Relaxed structures: V3W

In V3W, every V atom was replaced by Cr, Zr or Nb. Each began in the structure of V3W, and the atoms and the lattice relaxed within its symmetry.

V3W (Immm), relaxed in r2SCAN (VASP):
{"group": "Immm", "cell": {"a": 3.043, "b": 4.307, "c": 8.522}, "sites": [["V", "2a", 0, 0, 0], ["V", "4j", 0, 0.5, 0.2485], ["W", "2c", 0, 0, 0.5]]}

V3W (Immm), relaxed in PBEsol (VASP):
{"group": "Immm", "cell": {"a": 3.019, "b": 4.273, "c": 8.461}, "sites": [["V", "2a", 0, 0, 0], ["V", "4j", 0, 0.5, 0.2493], ["W", "2c", 0, 0, 0.5]]}

Cr3W (Immm), relaxed in r2SCAN (VASP):
{"group": "Immm", "cell": {"a": 2.934, "b": 4.157, "c": 8.23}, "sites": [["Cr", "2a", 0, 0, 0], ["Cr", "4j", 0, 0.5, 0.2545], ["W", "2c", 0, 0, 0.5]]}

Cr3W (Immm), relaxed in PBEsol (VASP):
{"group": "Immm", "cell": {"a": 2.922, "b": 4.137, "c": 8.201}, "sites": [["Cr", "2a", 0, 0, 0], ["Cr", "4j", 0, 0.5, 0.254], ["W", "2c", 0, 0, 0.5]]}

Zr3W (Immm), relaxed in r2SCAN (VASP):
{"group": "Immm", "cell": {"a": 3.434, "b": 4.929, "c": 10.005}, "sites": [["W", "2c", 0, 0, 0.5], ["Zr", "2a", 0, 0, 0], ["Zr", "4j", 0, 0.5, 0.2189]]}

Zr3W (Immm), relaxed in PBEsol (VASP):
{"group": "Immm", "cell": {"a": 3.386, "b": 4.887, "c": 9.817}, "sites": [["W", "2c", 0, 0, 0.5], ["Zr", "2a", 0, 0, 0], ["Zr", "4j", 0, 0.5, 0.223]]}

Nb3W (Immm), relaxed in PBEsol (VASP):
{"group": "Immm", "cell": {"a": 3.224, "b": 4.569, "c": 9.206}, "sites": [["Nb", "2a", 0, 0, 0], ["Nb", "4j", 0, 0.5, 0.2447], ["W", "2c", 0, 0, 0.5]]}

Nb3W (Immm), held on the lattice of V3W, relaxed in r2SCAN (VASP):
{"group": "Immm", "cell": {"a": 3.043, "b": 4.307, "c": 8.522}, "sites": [["Nb", "2a", 0, 0, 0], ["Nb", "4j", 0, 0.5, 0.25], ["W", "2c", 0, 0, 0.5]]}

Nb3W (Immm), held on the lattice of V3W, relaxed in PBEsol (VASP):
{"group": "Immm", "cell": {"a": 3.019, "b": 4.273, "c": 8.461}, "sites": [["Nb", "2a", 0, 0, 0], ["Nb", "4j", 0, 0.5, 0.2505], ["W", "2c", 0, 0, 0.5]]}
